Relaxed surfaces of Ga2S3 (Cmc21)

Miller indices refer to the conventional cell with roughly a = 11.1 Å, b = 6.4 Å, c = 6.0 Å. A slab's termination, or an adsorbate's site, needn't be the most stable one. Unless it was free, the lattice is the bulk crystal's, which may come from another functional.

A (110) slab (12 Ga and 18 S atoms), relaxed in r2SCAN:
30
Lattice="6.0898 0 0 0 6.4744 0 0 0 28.9849" pbc="T T F"
S 2.307 1.82 6.767
S 5.337 4.226 7.088
Ga 0.361 2.404 7.505
Ga 3.004 1.156 8.792
S 5.329 1.017 8.917
Ga 0.02 5.344 8.853
S 2.329 5.39 8.87
S 2.209 2.152 10.613
Ga 3.031 4.198 10.709
S 5.358 4.285 10.777
S 2.313 5.332 12.596
S 5.281 1.006 12.663
Ga 6.08 5.424 12.657
Ga 6.08 2.04 14.439
S 2.314 2.116 14.474
S 5.359 4.238 14.511
Ga 3.035 4.314 14.545
Ga 3.035 0.93 16.328
S 2.236 5.348 16.322
S 5.358 1.021 16.389
S 2.313 2.069 18.208
Ga 6.076 2.155 18.276
S 5.254 4.201 18.372
Ga 3.065 1.01 20.132
S 5.374 0.964 20.115
S 2.284 5.337 20.068
Ga 6.049 5.198 20.193
Ga 3.406 3.95 21.48
S 2.292 2.127 21.897
S 5.352 4.534 22.218

A (100) slab (12 Ga and 18 S atoms), relaxed in r2SCAN:
30
Lattice="6.0898 0 0 0 6.5045 0 0 0 28.9" pbc="T T F"
S 5.432 1.996 6.303
S 2.388 4.509 6.303
Ga 3.846 3.171 7.271
Ga 0.801 3.333 7.271
S 2.319 1.756 8.479
S 5.364 4.749 8.479
Ga 2.86 2.258 10.561
Ga 5.905 4.246 10.561
S 5.186 2.051 10.728
S 2.141 4.453 10.728
S 2.14 1.161 12.475
S 5.185 5.344 12.475
Ga 5.919 1.034 12.649
Ga 2.874 5.471 12.649
S 5.083 1.991 14.45
S 2.038 4.514 14.45
Ga 5.919 1.034 16.251
Ga 2.874 5.471 16.251
S 2.14 1.161 16.425
S 5.185 5.344 16.425
S 5.186 2.051 18.172
S 2.141 4.453 18.172
Ga 2.86 2.258 18.339
Ga 5.905 4.246 18.339
S 2.319 1.756 20.421
S 5.364 4.749 20.421
Ga 3.846 3.171 21.629
Ga 0.801 3.333 21.629
S 5.432 1.996 22.597
S 2.388 4.509 22.597

A (010) slab (16 Ga and 24 S atoms), relaxed in r2SCAN:
40
Lattice="6.0898 0 0 0 11.1966 0 0 0 24.7554" pbc="T T F"
S 5.395 3.679 6.84
S 5.395 7.517 6.84
S 5.428 0 6.951
S 2.02 5.598 7.434
Ga 3.347 3.872 7.468
Ga 3.347 7.324 7.468
Ga 6.03 1.854 7.991
Ga 6.03 9.342 7.991
S 2.32 1.932 8.075
S 2.32 9.264 8.075
S 5.353 1.859 10.237
S 5.312 5.598 10.203
S 5.353 9.337 10.237
Ga 3.034 1.763 10.27
Ga 3.034 9.433 10.27
S 2.213 0 11.295
S 2.296 3.721 11.288
Ga 6.053 3.8 11.262
Ga 6.053 7.397 11.262
S 2.296 7.475 11.288
S 5.258 0 13.46
S 5.341 3.721 13.468
Ga 3.008 3.8 13.493
Ga 3.008 7.397 13.493
S 5.341 7.475 13.468
Ga 6.079 1.763 14.485
S 2.309 1.859 14.518
S 2.309 9.337 14.518
Ga 6.079 9.433 14.485
S 2.268 5.598 14.552
S 5.365 1.932 16.681
S 5.365 9.264 16.681
Ga 2.985 1.854 16.764
Ga 2.985 9.342 16.764
Ga 0.302 3.872 17.287
S 5.065 5.598 17.321
Ga 0.302 7.324 17.287
S 2.383 0 17.805
S 2.351 3.679 17.915
S 2.351 7.517 17.915

A (310) slab (16 Ga and 24 S atoms), relaxed in r2SCAN with the first 20 atoms held:
40
Lattice="6.0898 0 0 0 11.2487 0 0 0 28.0127" pbc="T T F"
Ga 3.058 11.151 11.245
S 5.381 3.68 11.304
S 5.301 7.404 11.337
S 5.381 11.195 11.331
Ga 3.058 3.732 11.385
S 2.256 3.74 13.439
Ga 0.013 7.412 13.391
S 2.336 11.199 13.444
S 2.336 7.465 13.471
Ga 0.013 11.242 13.53
Ga 3.058 5.51 14.482
S 5.381 9.287 14.541
S 5.301 1.763 14.574
S 5.381 5.553 14.568
Ga 3.058 9.339 14.622
Ga 0.013 1.771 16.628
S 2.336 1.823 16.709
S 2.336 5.557 16.681
S 2.256 9.347 16.676
Ga 0.013 5.6 16.767
S 2.608 10.981 6.409
S 5.654 8.842 7.663
Ga 4.071 10.353 7.93
Ga 1.029 10.486 7.86
S 5.597 1.07 8.131
S 2.539 9.682 9.665
S 2.383 5.428 10.02
Ga 0.042 1.795 10.172
S 2.365 1.866 10.254
Ga 0.369 5.632 10.751
Ga 3.414 11.12 17.261
S 5.41 3.637 17.759
Ga 3.087 3.708 17.84
S 5.428 0.075 17.993
S 5.584 7.07 18.348
S 2.552 4.433 19.881
Ga 1.026 6.399 20.083
Ga 4.074 6.266 20.152
S 2.609 7.91 20.349
S 5.653 5.77 21.604
